Relaxed structures: P-6m2 WC(10-10) on Fm-3m TiC(100)

9 cells of WC(10-10) on 8 of TiC(100), with [1-210] along [001]; the film is strained by +1.8% and −0.7% in the plane and −0.3% along its normal. The learned potential PET-MAD placed the film on the substrate, for up to three pairs of terminations. DFT then relaxed up to 6 Å on each side of the interface, with the rest of the substrate held and the rest of the film rigid, and the same atoms of each slab alone.

The interface (93 C, 48 Ti and 45 W atoms), relaxed in r2SCAN+rVV10:
186
Lattice="6.1178 6.1178 0 -6.1178 6.1178 0 0 0 38.4" pbc="T T F"
C -0.001 0 7.569
C -3.06 3.059 7.569
C -0.001 3.059 7.569
C 3.058 3.059 7.569
C -3.06 6.118 7.569
C -0.001 6.118 7.569
C 3.058 6.118 7.569
C -0.001 9.177 7.569
Ti -1.531 1.53 7.67
Ti 1.528 1.53 7.67
Ti -4.59 4.589 7.67
Ti -1.531 4.589 7.67
Ti 1.528 4.589 7.67
Ti 4.587 4.589 7.67
Ti -1.531 7.648 7.67
Ti 1.528 7.648 7.67
C 1.528 1.529 9.743
C -1.531 4.588 9.743
C 1.528 4.588 9.743
C 4.587 4.588 9.743
C -1.531 7.647 9.743
C 1.528 7.647 9.743
C 4.587 7.647 9.743
C 1.528 10.706 9.743
Ti -0.001 0.002 9.759
Ti -3.06 3.061 9.759
Ti -0.001 3.061 9.759
Ti 3.058 3.061 9.759
Ti -3.06 6.12 9.759
Ti -0.001 6.12 9.759
Ti 3.058 6.12 9.759
Ti -0.001 9.178 9.759
C 0 -0.001 11.896
Ti -1.53 1.532 11.904
Ti 1.528 1.532 11.904
C -3.059 3.058 11.896
C 0 3.058 11.896
C 3.059 3.058 11.896
Ti -4.589 4.591 11.904
Ti -1.53 4.591 11.904
Ti 1.528 4.591 11.904
Ti 4.587 4.591 11.904
C -3.059 6.117 11.896
C 0 6.117 11.896
C 3.058 6.117 11.896
Ti -1.53 7.65 11.904
Ti 1.528 7.649 11.904
C 0 9.176 11.896
Ti -3.065 3.065 14.038
Ti 0.008 3.072 14.039
Ti 3.05 3.068 14.047
Ti -6.112 6.112 14.032
Ti -3.06 6.115 14.041
Ti 3.045 6.11 14.039
Ti 0.003 9.178 14.041
C -1.529 1.529 14.077
C 1.528 1.531 14.077
C -4.587 4.587 14.063
C -1.531 4.591 14.077
C 1.524 4.593 14.075
C 4.587 4.59 14.077
Ti 0 6.118 14.05
C 1.527 7.649 14.077
C -1.534 7.652 14.074
Ti -1.527 1.527 16.095
Ti -1.538 7.656 16.135
C -0.007 0.007 16.228
C -3.04 3.04 16.217
C -0.014 3.045 16.232
Ti -4.581 4.581 16.156
Ti -1.531 4.591 16.179
Ti 1.511 4.607 16.197
C -3.049 6.129 16.223
C 3.072 6.132 16.232
C -0.033 6.151 16.248
Ti -4.589 7.643 16.162
Ti 1.527 7.648 16.179
C -3.057 9.175 16.231
C -0.011 9.167 16.223
Ti -1.525 10.706 16.162
Ti -3.093 3.093 18.285
Ti 0.069 3.107 18.279
Ti 2.983 3.135 18.276
C -4.556 4.556 18.298
Ti -6.026 6.026 18.282
Ti -3.089 6.041 18.275
Ti 3.011 6.049 18.279
Ti 0.077 9.207 18.275
C 1.493 4.625 18.371
Ti -0.032 6.149 18.368
C -1.547 4.545 18.648
C 1.573 7.665 18.648
C -4.582 7.606 18.678
C -1.488 10.7 18.678
C -1.7 7.818 18.963
C -1.464 1.464 19.218
C 1.638 4.479 19.878
C -4.534 6.693 19.939
C -0.575 10.652 19.939
C -2.353 4.505 19.962
C 1.613 8.471 19.962
C -2.365 8.483 20.149
C -0.533 2.387 20.196
C 3.73 6.65 20.196
C -0.361 6.478 20.397
W -4.516 4.516 20.682
W 1.612 2.448 20.859
W -0.425 4.481 20.914
W 3.669 4.506 20.859
W -2.428 6.531 20.931
W 1.636 6.543 20.914
W -0.413 8.545 20.931
W -0.418 0.418 20.983
W -2.488 2.487 20.992
C -3.514 3.514 22.533
C 0.611 3.473 22.543
C -5.493 5.493 22.519
C 2.644 5.507 22.543
C -3.477 7.548 22.548
C -1.431 9.595 22.548
C -1.443 1.443 22.627
C -1.445 5.504 22.594
C 0.614 7.562 22.594
W 0.609 1.437 23.395
W -1.44 3.483 23.407
W 2.641 3.477 23.377
W -3.488 5.511 23.378
W 0.604 5.513 23.399
W 4.681 5.508 23.395
W -1.439 7.556 23.405
W 2.635 7.557 23.407
W 0.606 9.606 23.378
C -0.417 2.457 25.063
C -2.456 4.496 25.063
C 1.622 4.496 25.063
C -4.496 6.536 25.063
C -0.417 6.536 25.063
C 3.661 6.536 25.063
C -2.456 8.575 25.063
C 1.622 8.575 25.063
C -0.417 10.614 25.063
W 1.619 2.457 25.9
W -0.42 4.497 25.9
W 3.658 4.497 25.9
W -2.459 6.536 25.9
W 1.619 6.536 25.9
W 5.698 6.536 25.9
W -0.42 8.575 25.9
W 3.658 8.575 25.9
W 1.619 10.614 25.9
C 0.599 3.477 27.566
C -1.44 5.516 27.566
C 2.638 5.516 27.566
C -3.48 7.555 27.566
C 0.599 7.555 27.566
C 4.677 7.555 27.566
C -1.44 9.595 27.566
C 2.638 9.595 27.566
C 0.599 11.634 27.566
W 0.6 1.438 28.419
W -1.44 3.478 28.419
W 2.639 3.478 28.419
W -3.479 5.517 28.419
W 0.6 5.517 28.419
W 4.678 5.517 28.419
W -1.44 7.556 28.419
W 2.639 7.556 28.419
W 0.6 9.595 28.419
C -0.421 2.456 30.123
C -2.46 4.496 30.123
C 1.619 4.496 30.123
C -4.499 6.535 30.123
C -0.421 6.535 30.123
C 3.658 6.535 30.123
C -2.46 8.574 30.123
C 1.618 8.574 30.123
C -0.421 10.613 30.123
W 1.619 2.457 30.841
W -0.42 4.496 30.841
W 3.658 4.496 30.841
W -2.459 6.535 30.841
W 1.619 6.535 30.841
W 5.698 6.535 30.841
W -0.42 8.575 30.841
W 3.658 8.575 30.841
W 1.619 10.614 30.841

The strained slab of P-6m2 WC(10-10) alone (45 C and 45 W atoms), relaxed in r2SCAN+rVV10:
90
Lattice="6.1178 6.1178 0 -6.1178 6.1178 0 0 0 24" pbc="T T F"
C -0.439 2.477 6.711
C -2.479 4.516 6.711
C 1.6 4.516 6.711
C -4.518 6.555 6.711
C -0.439 6.555 6.711
C 3.639 6.555 6.711
C -2.479 8.595 6.711
C 1.6 8.595 6.711
C -0.439 10.634 6.711
W 1.6 2.477 7.311
W -0.439 4.516 7.311
W 3.639 4.516 7.311
W -2.479 6.555 7.311
W 1.6 6.555 7.311
W 5.678 6.555 7.311
W -0.439 8.595 7.311
W 3.639 8.595 7.311
W 1.6 10.634 7.311
C 0.58 3.496 9.017
C -1.459 5.536 9.017
C 2.62 5.536 9.017
C -3.498 7.575 9.017
C 0.58 7.575 9.017
C 4.659 7.575 9.017
C -1.459 9.614 9.016
C 2.62 9.614 9.017
C 0.58 11.653 9.017
W 0.58 1.457 9.838
W -1.459 3.497 9.838
W 2.62 3.497 9.838
W -3.498 5.536 9.838
W 0.58 5.536 9.838
W 4.659 5.536 9.838
W -1.459 7.575 9.838
W 2.62 7.575 9.838
W 0.58 9.614 9.838
C -0.438 2.477 11.514
C -2.477 4.516 11.514
C 1.601 4.516 11.514
C -4.517 6.555 11.514
C -0.438 6.555 11.514
C 3.64 6.555 11.514
C -2.477 8.595 11.514
C 1.601 8.595 11.514
C -0.438 10.634 11.514
W 1.598 2.477 12.35
W -0.441 4.516 12.35
W 3.637 4.516 12.35
W -2.48 6.556 12.35
W 1.598 6.556 12.35
W 5.677 6.556 12.35
W -0.441 8.595 12.35
W 3.637 8.595 12.35
W 1.598 10.634 12.35
C 0.578 3.496 14.016
C -1.461 5.536 14.016
C 2.617 5.536 14.016
C -3.5 7.575 14.016
C 0.578 7.575 14.016
C 4.657 7.575 14.016
C -1.461 9.614 14.016
C 2.617 9.614 14.016
C 0.578 11.653 14.016
W 0.579 1.458 14.87
W -1.46 3.497 14.87
W 2.618 3.497 14.87
W -3.5 5.536 14.87
W 0.579 5.536 14.87
W 4.657 5.536 14.87
W -1.461 7.576 14.87
W 2.618 7.576 14.87
W 0.579 9.615 14.87
C -0.442 2.476 16.573
C -2.481 4.515 16.573
C 1.598 4.515 16.573
C -4.52 6.555 16.573
C -0.442 6.555 16.573
C 3.637 6.554 16.573
C -2.481 8.594 16.573
C 1.598 8.594 16.573
C -0.442 10.633 16.573
W 1.598 2.476 17.291
W -0.441 4.516 17.291
W 3.638 4.516 17.291
W -2.48 6.555 17.291
W 1.598 6.555 17.291
W 5.677 6.555 17.291
W -0.441 8.594 17.291
W 3.638 8.594 17.291
W 1.598 10.633 17.291
